Relaxed structures: R-3 CaPdF6(01-12) on F-43m GaP(110)

3 cells of CaPdF6(01-12) on 4 of GaP(110), with [01-1-1] along [001]; the film is strained by +1.3% and −4.7% in the plane and +1.1% along its normal. The learned potential PET-MAD placed the film on the substrate, for up to three pairs of terminations. DFT then relaxed up to 6 Å on each side of the interface, with the rest of the substrate held and the rest of the film rigid, and the same atoms of each slab alone.

The interface (15 Ca, 90 F, 40 Ga, 40 P and 15 Pd atoms), relaxed in r2SCAN+rVV10:
200
Lattice="0 5.4344 0 -15.3709 0 0 0 0 51.2" pbc="T T F"
P -11.534 1.202 6.731
P -7.692 1.202 6.731
P -3.849 1.202 6.731
P -0.006 1.202 6.731
Ga -13.455 2.338 7.331
Ga -9.613 2.338 7.331
Ga -5.77 2.338 7.331
Ga -1.927 2.338 7.331
Ga -11.529 0.001 8.781
Ga -7.686 0.001 8.781
Ga -3.843 0.001 8.781
Ga -0.001 0.001 8.781
P -13.452 4.078 8.867
P -9.609 4.078 8.867
P -5.766 4.078 8.867
P -1.924 4.078 8.867
P -11.529 1.336 10.758
P -7.686 1.336 10.758
P -3.843 1.336 10.758
P -0.001 1.336 10.758
Ga -13.448 2.704 10.795
Ga -9.606 2.704 10.795
Ga -5.763 2.704 10.795
Ga -1.92 2.704 10.795
Ga -11.528 0 12.694
Ga -7.685 0 12.694
Ga -3.843 0 12.694
Ga 0 0 12.694
P -13.45 4.076 12.694
P -9.607 4.076 12.694
P -5.764 4.076 12.694
P -1.921 4.076 12.694
P -11.528 1.359 14.615
P -7.685 1.359 14.615
P -3.843 1.359 14.615
P 0 1.359 14.615
Ga -13.45 2.717 14.615
Ga -9.607 2.717 14.615
Ga -5.764 2.717 14.615
Ga -1.921 2.717 14.615
Ga -11.528 0 16.537
Ga -7.685 0 16.537
Ga -3.843 0 16.537
Ga 0 0 16.537
P -13.45 4.076 16.537
P -9.607 4.076 16.537
P -5.764 4.076 16.537
P -1.921 4.076 16.537
P -11.528 1.359 18.458
P -7.685 1.359 18.458
P -3.843 1.359 18.458
P 0 1.359 18.458
Ga -13.45 2.717 18.458
Ga -9.607 2.717 18.458
Ga -5.764 2.717 18.458
Ga -1.921 2.717 18.458
P -13.443 4.098 20.326
Ga -7.671 0.014 20.419
Ga -3.866 0.012 20.406
P -9.58 4.048 20.395
P -5.767 4.051 20.422
P -1.945 4.073 20.377
Ga -11.483 5.409 20.361
Ga -0.029 5.424 20.374
Ga -13.412 2.633 22.141
P -11.506 1.308 22.276
P -7.689 1.382 22.343
P -3.837 1.38 22.321
P -0.018 1.395 22.259
Ga -9.627 2.753 22.412
Ga -1.928 2.775 22.365
Ga -5.759 2.768 22.482
P -13.483 4.072 23.948
Ga -0.098 5.302 24.007
Ga -7.744 5.224 24.124
Ga -3.736 5.233 24.102
Ga -11.46 5.319 24.168
P -9.644 3.926 24.421
P -1.868 3.895 24.39
P -5.739 4.072 24.438
F -13.818 3.049 25.162
F -3.072 1.142 25.375
F -11.909 1.132 25.529
F -8.088 1.094 25.515
F -14.925 0.405 25.824
Pd -13.319 1.004 27.02
F -3.997 2.797 27.153
F -10.056 5.367 27.248
F -4.597 0.166 27.332
F -9.428 2.572 27.292
Pd -2.973 1.198 27.354
F -1.345 2.245 27.37
Pd -8.436 0.959 27.476
F -13.121 3.881 27.458
F -7.48 4.742 27.525
F -1.953 5.013 27.485
F -6.795 1.928 27.745
Ca -15.319 4.056 27.72
Ca -5.657 3.785 28.202
Ca -11.135 3.599 28.282
F -14.59 0.731 28.447
F -12.031 1.491 28.444
F -3.033 1.228 29.282
F -8.619 0.934 29.404
F -14.361 3.627 29.743
F -9.308 3.691 29.707
F -4.046 3.754 29.751
F -6.501 3.136 30.475
F -5.709 0.228 30.61
F -11.714 3.168 30.584
F -10.899 0.214 30.678
F -0.515 0.254 30.743
F -1.413 3.186 30.671
Ca -12.697 1.318 31.369
Ca -7.551 1.325 31.385
Ca -2.407 1.316 31.413
Pd -15.227 4.019 31.404
Pd -10.116 4.027 31.397
Pd -4.974 4.03 31.388
F -14.553 2.36 32.03
F -9.429 2.36 32.03
F -4.306 2.36 32.03
F -13.651 4.869 32.081
F -8.527 4.869 32.081
F -3.404 4.869 32.081
F -10.929 4.338 33.098
F -5.805 4.338 33.098
F -0.682 4.338 33.098
F -11.835 1.583 33.507
F -6.711 1.583 33.507
F -1.587 1.583 33.507
F -14.235 1.057 34.528
F -9.111 1.057 34.528
F -3.987 1.057 34.528
F -13.335 3.563 34.574
F -8.211 3.563 34.574
F -3.087 3.563 34.574
Pd -12.662 1.894 35.205
Pd -7.538 1.894 35.205
Pd -2.414 1.894 35.205
Ca -15.225 4.611 35.203
Ca -10.101 4.611 35.203
Ca -4.978 4.611 35.203
F -11.991 0.223 35.834
F -6.868 0.223 35.834
F -1.744 0.223 35.834
F -11.089 2.732 35.885
F -5.965 2.732 35.885
F -0.842 2.732 35.885
F -13.491 2.202 36.902
F -8.367 2.202 36.902
F -3.244 2.202 36.902
F -14.396 4.881 37.311
F -9.273 4.881 37.311
F -4.149 4.881 37.311
F -11.673 4.355 38.331
F -6.549 4.355 38.331
F -1.426 4.355 38.331
F -10.773 1.426 38.378
F -5.649 1.426 38.378
F -0.525 1.426 38.378
Ca -12.663 2.475 39.007
Ca -7.54 2.475 39.007
Ca -2.416 2.475 39.007
Pd -15.223 5.192 39.009
Pd -10.1 5.192 39.009
Pd -4.976 5.192 39.009
F -14.568 3.515 39.643
F -9.444 3.515 39.643
F -4.321 3.515 39.643
F -13.655 0.6 39.689
F -8.531 0.6 39.689
F -3.408 0.6 39.689
F -10.998 0.067 40.671
F -5.874 0.067 40.671
F -0.75 0.067 40.671
F -11.947 2.734 41.175
F -6.824 2.734 41.175
F -1.7 2.734 41.175
F -14.409 2.239 42.192
F -9.286 2.239 42.192
F -4.162 2.239 42.192
F -13.502 4.786 42.169
F -8.378 4.786 42.169
F -3.254 4.786 42.169
Ca -10.323 0.361 42.747
Ca -5.2 0.361 42.747
Ca -0.076 0.361 42.747
Pd -12.853 3.123 42.855
Pd -7.73 3.123 42.855
Pd -2.606 3.123 42.855
F -12.175 1.454 43.533
F -7.051 1.454 43.533
F -1.928 1.454 43.533
F -11.299 3.992 43.547
F -6.176 3.992 43.547
F -1.052 3.992 43.547
F -13.777 3.516 44.445
F -8.653 3.516 44.445
F -3.529 3.516 44.445

The strained slab of R-3 CaPdF6(01-12) alone (15 Ca, 90 F and 15 Pd atoms), relaxed in r2SCAN+rVV10:
120
Lattice="0 5.4344 0 -15.3709 0 0 0 0 32" pbc="T T F"
F -11.181 0.121 6.919
F -1.01 5.043 6.888
F -5.806 1.427 7.031
F -8.25 5.262 7.046
F -2.675 1.971 7.289
F -13.112 2.303 7.37
F -3.597 4.851 7.623
F -13.747 5.145 7.743
F -8.132 2.429 7.886
Pd -2.085 0.403 8.239
Pd -12.299 0.823 8.3
Pd -7.15 0.822 8.255
Ca -14.976 3.389 8.281
Ca -9.727 3.993 8.303
Ca -4.532 2.936 8.363
F -6.187 4.635 8.606
F -0.569 1.413 8.825
F -10.843 1.967 8.783
F -1.539 4.287 9.205
F -11.606 4.772 9.273
F -6.135 1.794 9.543
F -8.417 0.351 9.629
F -3.135 1.172 9.697
F -13.326 1.396 9.829
F -4.093 3.679 10.435
F -14.351 3.755 10.404
F -9.209 3.49 10.459
F -5.615 0.239 11.511
F -0.508 0.238 11.487
F -10.684 0.257 11.516
F -1.412 3.12 11.46
F -11.676 3.153 11.46
F -6.611 3.221 11.533
Ca -7.585 1.254 11.921
Ca -2.44 1.256 12.041
Ca -12.65 1.255 12.055
Pd -15.213 3.988 12.096
Pd -10.082 3.97 12.101
Pd -4.972 3.988 12.111
F -14.545 2.312 12.709
F -9.421 2.312 12.709
F -4.298 2.312 12.709
F -13.643 4.821 12.76
F -8.519 4.821 12.76
F -3.395 4.821 12.76
F -10.921 4.29 13.777
F -5.797 4.29 13.777
F -0.674 4.29 13.777
F -11.826 1.535 14.186
F -6.703 1.535 14.186
F -1.579 1.535 14.186
F -14.227 1.009 15.206
F -9.103 1.009 15.206
F -3.979 1.009 15.206
F -13.326 3.515 15.253
F -8.203 3.515 15.253
F -3.079 3.515 15.253
Pd -12.653 1.846 15.884
Pd -7.53 1.846 15.884
Pd -2.406 1.846 15.884
Ca -15.217 4.564 15.882
Ca -10.093 4.564 15.882
Ca -4.97 4.564 15.882
F -11.983 0.175 16.513
F -6.859 0.175 16.513
F -1.736 0.175 16.513
F -11.081 2.685 16.564
F -5.957 2.685 16.564
F -0.834 2.685 16.564
F -13.483 2.154 17.581
F -8.359 2.154 17.581
F -3.235 2.154 17.581
F -14.388 4.833 17.99
F -9.264 4.833 17.99
F -4.141 4.833 17.99
F -11.665 4.307 19.01
F -6.541 4.307 19.01
F -1.417 4.307 19.01
F -10.765 1.379 19.057
F -5.641 1.379 19.057
F -0.517 1.379 19.057
Ca -12.655 2.427 19.686
Ca -7.532 2.427 19.686
Ca -2.408 2.427 19.686
Pd -15.215 5.144 19.688
Pd -10.092 5.144 19.688
Pd -4.968 5.144 19.688
F -14.56 3.467 20.321
F -9.436 3.467 20.321
F -4.312 3.467 20.321
F -13.647 0.553 20.367
F -8.523 0.553 20.367
F -3.399 0.553 20.367
F -10.989 0.019 21.35
F -5.866 0.019 21.35
F -0.742 0.019 21.35
F -11.939 2.686 21.854
F -6.816 2.686 21.854
F -1.692 2.686 21.854
F -13.493 4.738 22.848
F -8.37 4.738 22.848
F -3.246 4.738 22.848
F -14.401 2.191 22.871
F -9.278 2.191 22.871
F -4.154 2.191 22.871
Ca -10.315 0.313 23.426
Ca -5.192 0.313 23.426
Ca -0.068 0.313 23.426
Pd -12.845 3.075 23.534
Pd -7.721 3.075 23.534
Pd -2.598 3.075 23.534
F -12.167 1.407 24.212
F -7.043 1.407 24.212
F -1.92 1.407 24.212
F -11.291 3.944 24.226
F -6.167 3.944 24.226
F -1.044 3.944 24.226
F -13.768 3.469 25.124
F -8.645 3.469 25.124
F -3.521 3.469 25.124
